Relaxed structures: Na2HOCl

In Na2HOCl, a fraction x of the Cl atoms was replaced by Br. Every composition used one cell of 10 atoms with 2 of these sites, and the atoms and the lattice relaxed.

Na2HOCl (P21/m), relaxed in r2SCAN+D3(BJ) (our DFT code):
{"group": "P2_1/m", "cell": {"a": 5.731, "b": 3.611, "c": 7.209, "beta": 101.94}, "sites": [["Cl", "2e", 0.2916, 0.25, 0.6695], ["H", "2e", 0.3738, 0.25, 0.2025], ["Na", "2e", 0.1924, 0.75, 0.9393], ["Na", "2e", 0.2093, 0.75, 0.3705], ["O", "2e", 0.2043, 0.25, 0.153]]}

Na2HOCl (P21/m), relaxed in OFR2 (VASP):
{"group": "P2_1/m", "cell": {"a": 5.767, "b": 3.593, "c": 7.207, "beta": 102.08}, "sites": [["Cl", "2e", 0.2917, 0.25, 0.6712], ["H", "2e", 0.3754, 0.25, 0.2044], ["Na", "2e", 0.1899, 0.75, 0.9391], ["Na", "2e", 0.2054, 0.75, 0.3743], ["O", "2e", 0.2036, 0.25, 0.1555]]}

Na2HOCl (P21/m), relaxed in PBEsol+D3 (SIESTA):
{"group": "P2_1/m", "cell": {"a": 5.769, "b": 3.616, "c": 7.197, "beta": 104.6}, "sites": [["Cl", "2e", 0.3002, 0.25, 0.6825], ["H", "2e", 0.379, 0.25, 0.2133], ["Na", "2e", 0.1982, 0.75, 0.9505], ["Na", "2e", 0.2064, 0.75, 0.3759], ["O", "2e", 0.2036, 0.25, 0.163]]}

Na4H2O2BrCl (Pm), relaxed in PBEsol (our DFT code):
{"group": "Pm", "cell": {"a": 6.108, "b": 3.681, "c": 7.375, "beta": 107.71}, "sites": [["Br", "1b", 0.6891, 0.5, 0.3006], ["Cl", "1a", 0.3012, 0, 0.6999], ["H", "1a", 0.3563, 0, 0.2142], ["H", "1b", 0.6389, 0.5, 0.7813], ["Na", "1a", 0.8081, 0, 0.0326], ["Na", "1a", 0.8144, 0, 0.625], ["Na", "1b", 0.1939, 0.5, 0.962], ["Na", "1b", 0.2028, 0.5, 0.3862], ["O", "1a", 0.1885, 0, 0.174], ["O", "1b", 0.8068, 0.5, 0.824]]}

Na4H2O2BrCl (Pm), relaxed in r2SCAN+D3(BJ) (our DFT code):
{"group": "Pm", "cell": {"a": 6.047, "b": 3.677, "c": 7.266, "beta": 107.92}, "sites": [["Br", "1b", 0.6891, 0.5, 0.2993], ["Cl", "1a", 0.3036, 0, 0.7025], ["H", "1a", 0.3518, 0, 0.2158], ["H", "1b", 0.6425, 0.5, 0.7787], ["Na", "1a", 0.8035, 0, 0.0297], ["Na", "1a", 0.8162, 0, 0.6236], ["Na", "1b", 0.1963, 0.5, 0.9642], ["Na", "1b", 0.2026, 0.5, 0.3883], ["O", "1a", 0.1844, 0, 0.1754], ["O", "1b", 0.81, 0.5, 0.8226]]}

Na4H2O2BrCl (Pm), relaxed in OFR2 (VASP):
{"group": "Pm", "cell": {"a": 6.028, "b": 3.658, "c": 7.284, "beta": 107.57}, "sites": [["Br", "1b", 0.6914, 0.5, 0.3029], ["Cl", "1a", 0.3003, 0, 0.7012], ["H", "1a", 0.3564, 0, 0.2145], ["H", "1b", 0.6362, 0.5, 0.7792], ["Na", "1a", 0.8037, 0, 0.0314], ["Na", "1a", 0.8183, 0, 0.6251], ["Na", "1b", 0.1946, 0.5, 0.9605], ["Na", "1b", 0.2065, 0.5, 0.3871], ["O", "1a", 0.1858, 0, 0.1736], ["O", "1b", 0.8068, 0.5, 0.8245]]}

Na4H2O2BrCl (Pm), relaxed in PBEsol+D3 (SIESTA):
{"group": "Pm", "cell": {"a": 6.006, "b": 3.668, "c": 7.306, "beta": 108.05}, "sites": [["Br", "1b", 0.6907, 0.5, 0.2995], ["Cl", "1a", 0.3054, 0, 0.7029], ["H", "1a", 0.3637, 0, 0.2161], ["H", "1b", 0.6302, 0.5, 0.7784], ["Na", "1a", 0.8027, 0, 0.0293], ["Na", "1a", 0.8098, 0, 0.6239], ["Na", "1b", 0.1964, 0.5, 0.9641], ["Na", "1b", 0.2072, 0.5, 0.3884], ["O", "1a", 0.1911, 0, 0.1755], ["O", "1b", 0.8028, 0.5, 0.822]]}

Na2HOBr (P21/m), relaxed in r2SCAN+D3(BJ) (our DFT code):
{"group": "P2_1/m", "cell": {"a": 6.143, "b": 3.723, "c": 7.387, "beta": 107.74}, "sites": [["Br", "2e", 0.3122, 0.25, 0.7012], ["H", "2e", 0.3476, 0.25, 0.2145], ["Na", "2e", 0.1932, 0.75, 0.3761], ["Na", "2e", 0.1932, 0.75, 0.969], ["O", "2e", 0.1829, 0.25, 0.1734]]}

Na2HOBr (P21/m), relaxed in OFR2 (VASP):
{"group": "P2_1/m", "cell": {"a": 6.146, "b": 3.714, "c": 7.391, "beta": 108.0}, "sites": [["Br", "2e", 0.3119, 0.25, 0.7011], ["H", "2e", 0.3506, 0.25, 0.2184], ["Na", "2e", 0.1877, 0.75, 0.3756], ["Na", "2e", 0.1966, 0.75, 0.9705], ["O", "2e", 0.1827, 0.25, 0.1738]]}

Na2HOBr (P21/m), relaxed in PBEsol+D3 (SIESTA):
{"group": "P2_1/m", "cell": {"a": 6.101, "b": 3.71, "c": 7.421, "beta": 107.86}, "sites": [["Br", "2e", 0.3115, 0.25, 0.7011], ["H", "2e", 0.3601, 0.25, 0.2149], ["Na", "2e", 0.193, 0.75, 0.9686], ["Na", "2e", 0.1985, 0.75, 0.3762], ["O", "2e", 0.1902, 0.25, 0.1737]]}
